Relaxed structures from a DFT study of the gas-phase protolysis MoCp(CO)2(NO) + HCl → MoCl(CO)2(NO) + CpH

They can include metastable forms and fragments. Learned potentials proposed many of the starting structures.

The products' complex (7 C, 1 Cl, 6 H, 1 Mo, 1 N and 3 O atoms, singlet), relaxed in ωB97X-D3(BJ):
19
pbc="F F F"
Mo 0.282 -1.423 0.325
C 0.624 1.783 -0.524
H 1.435 2.101 -1.182
C 0.813 0.991 0.708
H 1.772 0.827 1.205
C -0.421 0.72 1.257
H -0.579 0.363 2.277
C -1.48 1.409 0.429
H -1.957 2.197 1.041
C -0.691 2.015 -0.699
H -1.146 2.543 -1.54
C 0.347 -3.433 -0.02
O 0.377 -4.545 -0.25
C 1.726 -1.174 -0.977
O 2.559 -1.011 -1.745
N -0.847 -1.208 -1.028
O -1.632 -1.074 -1.882
Cl 1.115 -1.837 2.525
H -2.297 0.755 0.08
